Relaxed structures: R3m InSe(0001) on P-3m1 CaMg2As2(0001)

9 cells of InSe(0001) on 7 of CaMg2As2(0001), with [11-20] along [5-4-10]; the film is strained by −4.9% and −4.9% in the plane and +3.2% along its normal. The learned potential PET-MAD placed the film on the substrate, for up to three pairs of terminations. DFT then relaxed up to 6 Å on each side of the interface, with the rest of the substrate held and the rest of the film rigid, and the same atoms of each slab alone.

The interface (42 As, 21 Ca, 54 In, 42 Mg and 54 Se atoms), relaxed in r2SCAN+rVV10:
213
Lattice="-2.1677 11.2638 0 -8.6709 -7.5092 0 0 0 60.48" pbc="T T F"
Mg -8.674 -2.499 7.808
Mg -4.338 -2.499 7.808
Mg -6.506 1.256 7.808
Mg -2.171 1.256 7.808
Mg -8.674 5.011 7.808
Mg -4.338 5.011 7.808
Mg -2.171 8.765 7.808
As -8.673 -5.003 8.427
As -6.505 -1.248 8.427
As -2.17 -1.248 8.427
As -8.673 2.506 8.427
As -4.337 2.506 8.427
As -6.505 6.261 8.427
As -2.17 6.261 8.427
Ca -8.667 -7.505 10.261
Ca -6.5 -3.75 10.261
Ca -8.667 0.004 10.261
Ca -4.332 0.004 10.261
Ca -6.5 3.759 10.261
Ca -2.164 3.759 10.261
Ca -4.332 7.513 10.261
As -8.671 -2.504 12.009
As -4.335 -2.504 12.009
As -6.503 1.251 12.009
As -2.167 1.251 12.009
As -8.671 5.006 12.009
As -4.335 5.006 12.009
As -2.167 8.76 12.009
Mg -8.671 -5.006 12.827
Mg -6.503 -1.251 12.827
Mg -2.168 -1.251 12.827
Mg -8.671 2.503 12.827
Mg -4.335 2.503 12.827
Mg -6.503 6.258 12.827
Mg -2.168 6.258 12.827
Mg -8.671 -2.503 14.729
Mg -4.335 -2.503 14.729
Mg -6.503 1.252 14.729
Mg -2.168 1.252 14.729
Mg -8.671 5.006 14.729
Mg -4.335 5.006 14.729
Mg -2.168 8.761 14.729
As -8.671 -5.006 15.548
As -6.503 -1.251 15.548
As -2.168 -1.251 15.548
As -8.671 2.503 15.548
As -4.335 2.503 15.548
As -6.503 6.258 15.548
As -2.168 6.258 15.548
Ca -6.503 -3.755 17.328
Ca -8.671 0 17.328
Ca -4.335 0 17.328
Ca 0 0 17.328
Ca -6.503 3.755 17.328
Ca -2.168 3.755 17.328
Ca -4.335 7.509 17.328
As -8.671 -2.503 19.108
As -4.335 -2.503 19.108
As -6.503 1.252 19.108
As -2.168 1.252 19.108
As -8.671 5.006 19.108
As -4.335 5.006 19.108
As -2.168 8.761 19.108
Mg -8.671 -5.006 19.926
Mg -6.503 -1.251 19.926
Mg -2.168 -1.251 19.926
Mg -8.671 2.503 19.926
Mg -4.335 2.503 19.926
Mg -6.503 6.258 19.926
Mg -2.168 6.258 19.926
Mg -8.671 -2.503 21.828
Mg -4.335 -2.503 21.828
Mg -6.503 1.252 21.828
Mg -2.168 1.252 21.828
Mg -8.671 5.006 21.828
Mg -4.335 5.006 21.828
Mg -2.168 8.761 21.828
As -8.67 -5.006 22.643
As -6.504 -1.252 22.646
As -2.167 -1.251 22.644
As -8.671 2.502 22.638
As -4.335 2.502 22.643
As -6.502 6.257 22.646
As -2.168 6.258 22.642
Ca -6.506 -3.757 24.41
Ca -8.68 0.006 24.412
Ca -4.335 0 24.41
Ca -6.506 3.743 24.409
Ca -10.831 3.755 24.412
Ca -2.167 3.755 24.409
Ca -4.33 7.511 24.411
As -8.697 -2.511 26.225
As -4.335 -2.499 26.223
As -6.517 1.241 26.211
As -2.159 1.27 26.226
As -8.655 4.992 26.209
As -4.321 4.99 26.224
As -2.169 8.776 26.209
Mg -8.646 -5.007 26.917
Mg -6.532 -1.258 26.899
Mg -2.154 -1.227 26.912
Mg -4.343 2.479 26.908
Mg -6.489 6.238 26.889
Mg -2.186 6.279 26.925
Mg -8.671 2.496 26.95
Se -7.258 -5.115 29.742
Se -7.913 -1.363 29.74
Se -1.439 -0.173 29.734
Se -5.015 1.123 29.734
Se -2.166 3.618 29.717
Se -5.813 4.875 29.73
Se -2.893 7.33 29.738
Se -4.332 -2.651 29.798
Se -8.667 2.368 29.792
In -7.176 0.697 31.147
In -0.746 1.951 31.141
In -4.323 3.215 31.141
In -7.962 4.489 31.146
In -1.43 5.682 31.14
In -2.188 9.425 31.142
In -6.514 -3.046 31.174
In -3.595 -0.552 31.168
In -5.059 6.925 31.169
In -6.503 -3.058 33.937
In -3.607 -0.554 33.935
In -7.218 0.702 33.928
In -0.723 1.942 33.927
In -4.334 3.204 33.928
In -7.952 4.453 33.928
In -1.435 5.702 33.927
In -5.052 6.95 33.936
In -2.163 9.451 33.927
Se -7.222 -5.144 35.307
Se -4.332 -2.641 35.307
Se -7.945 -1.39 35.307
Se -1.442 -0.138 35.307
Se -5.054 1.113 35.307
Se -8.667 2.365 35.307
Se -2.164 3.616 35.307
Se -5.777 4.868 35.307
Se -2.887 7.371 35.307
Se -8.661 -3.473 38.485
Se -5.771 -0.97 38.485
Se -9.384 0.282 38.485
Se -2.881 1.533 38.485
Se -6.493 2.785 38.485
Se -10.106 4.036 38.485
Se -3.603 5.288 38.485
Se -7.216 6.539 38.485
Se -4.326 9.042 38.485
In -7.216 -5.142 39.861
In -4.326 -2.638 39.861
In -7.939 -1.387 39.861
In -1.436 -0.135 39.861
In -5.049 1.116 39.861
In -8.662 2.368 39.861
In -2.159 3.619 39.861
In -5.771 4.871 39.861
In -2.881 7.374 39.861
In -7.222 -5.145 42.633
In -4.332 -2.641 42.633
In -7.944 -1.39 42.633
In -1.441 -0.138 42.633
In -5.054 1.113 42.633
In -8.667 2.365 42.633
In -2.164 3.616 42.633
In -5.777 4.868 42.633
In -2.886 7.371 42.633
Se -8.667 -3.476 44.009
Se -5.777 -0.972 44.009
Se -9.39 0.279 44.009
Se -2.887 1.531 44.009
Se -6.5 2.782 44.009
Se -10.113 4.034 44.009
Se -3.609 5.285 44.009
Se -7.222 6.537 44.009
Se -4.332 9.04 44.009
Se -6.493 -3.056 47.187
Se -3.603 -0.553 47.187
Se -7.216 0.699 47.187
Se -0.713 1.95 47.187
Se -4.326 3.202 47.187
Se -7.939 4.453 47.187
Se -1.435 5.705 47.187
Se -5.048 6.956 47.187
Se -2.158 9.46 47.187
In -8.662 -3.473 48.563
In -5.771 -0.97 48.563
In -9.384 0.282 48.563
In -2.881 1.533 48.563
In -6.494 2.785 48.563
In -10.107 4.036 48.563
In -3.604 5.288 48.563
In -7.216 6.539 48.563
In -4.326 9.042 48.563
In -8.666 -3.476 51.334
In -5.776 -0.973 51.334
In -9.389 0.279 51.334
In -2.886 1.53 51.334
In -6.499 2.782 51.334
In -10.111 4.033 51.334
In -3.608 5.285 51.334
In -7.221 6.536 51.334
In -4.331 9.039 51.334
Se -6.498 -3.06 52.709
Se -3.608 -0.557 52.709
Se -7.221 0.695 52.709
Se -0.718 1.946 52.709
Se -4.33 3.198 52.709
Se -7.943 4.449 52.709
Se -1.44 5.701 52.709
Se -5.053 6.952 52.709
Se -2.163 9.456 52.709

The strained slab of R3m InSe(0001) alone (54 In and 54 Se atoms), relaxed in r2SCAN+rVV10:
108
Lattice="-2.1677 11.2638 0 -8.6709 -7.5092 0 0 0 36" pbc="T T F"
Se -7.222 -5.143 6.541
Se -4.329 -2.64 6.541
Se -7.943 -1.388 6.54
Se -1.439 -0.138 6.54
Se -5.051 1.115 6.542
Se -8.665 2.366 6.541
Se -2.161 3.618 6.539
Se -5.775 4.868 6.542
Se -2.884 7.372 6.54
In -6.498 -3.058 7.917
In -3.606 -0.554 7.917
In -7.219 0.697 7.916
In -0.718 1.948 7.916
In -4.329 3.2 7.917
In -7.943 4.451 7.917
In -1.439 5.703 7.916
In -5.052 6.954 7.916
In -2.162 9.458 7.916
In -6.494 -3.055 10.684
In -3.603 -0.55 10.684
In -7.216 0.699 10.685
In -0.713 1.951 10.684
In -4.325 3.202 10.685
In -7.939 4.454 10.685
In -1.436 5.706 10.685
In -5.049 6.957 10.685
In -2.158 9.46 10.685
Se -7.217 -5.141 12.058
Se -4.326 -2.638 12.058
Se -7.939 -1.386 12.058
Se -1.436 -0.135 12.058
Se -5.049 1.117 12.058
Se -8.662 2.368 12.058
Se -2.159 3.62 12.058
Se -5.771 4.871 12.058
Se -2.881 7.374 12.058
Se -8.655 -3.47 15.236
Se -5.765 -0.967 15.236
Se -9.378 0.285 15.236
Se -2.875 1.537 15.236
Se -6.488 2.788 15.236
Se -10.101 4.04 15.236
Se -3.597 5.291 15.236
Se -7.21 6.543 15.236
Se -4.32 9.046 15.236
In -7.211 -5.138 16.612
In -4.321 -2.635 16.612
In -7.933 -1.384 16.612
In -1.43 -0.132 16.612
In -5.043 1.12 16.612
In -8.656 2.371 16.612
In -2.153 3.623 16.612
In -5.766 4.874 16.612
In -2.875 7.377 16.612
In -7.216 -5.141 19.385
In -4.326 -2.638 19.385
In -7.939 -1.387 19.385
In -1.435 -0.135 19.385
In -5.048 1.117 19.385
In -8.661 2.368 19.385
In -2.158 3.62 19.385
In -5.771 4.871 19.385
In -2.881 7.374 19.385
Se -8.662 -3.472 20.761
Se -5.771 -0.969 20.761
Se -9.384 0.282 20.761
Se -2.881 1.534 20.761
Se -6.494 2.786 20.761
Se -10.107 4.037 20.761
Se -3.604 5.289 20.761
Se -7.217 6.54 20.761
Se -4.326 9.043 20.761
Se -6.488 -3.052 23.939
Se -3.597 -0.549 23.939
Se -7.21 0.702 23.939
Se -0.707 1.954 23.939
Se -4.32 3.205 23.939
Se -7.933 4.457 23.939
Se -1.43 5.708 23.939
Se -5.043 6.96 23.939
Se -2.152 9.463 23.939
In -8.656 -3.469 25.315
In -5.766 -0.966 25.315
In -9.379 0.285 25.315
In -2.875 1.537 25.315
In -6.488 2.788 25.315
In -10.101 4.04 25.315
In -3.598 5.291 25.315
In -7.211 6.543 25.315
In -4.321 9.046 25.315
In -8.661 -3.473 28.085
In -5.77 -0.969 28.085
In -9.383 0.282 28.085
In -2.88 1.534 28.085
In -6.493 2.785 28.085
In -10.106 4.037 28.085
In -3.603 5.288 28.085
In -7.215 6.54 28.085
In -4.325 9.043 28.085
Se -6.492 -3.056 29.461
Se -3.602 -0.553 29.461
Se -7.215 0.698 29.461
Se -0.712 1.95 29.461
Se -4.325 3.201 29.461
Se -7.938 4.453 29.461
Se -1.435 5.704 29.461
Se -5.047 6.956 29.461
Se -2.157 9.459 29.461
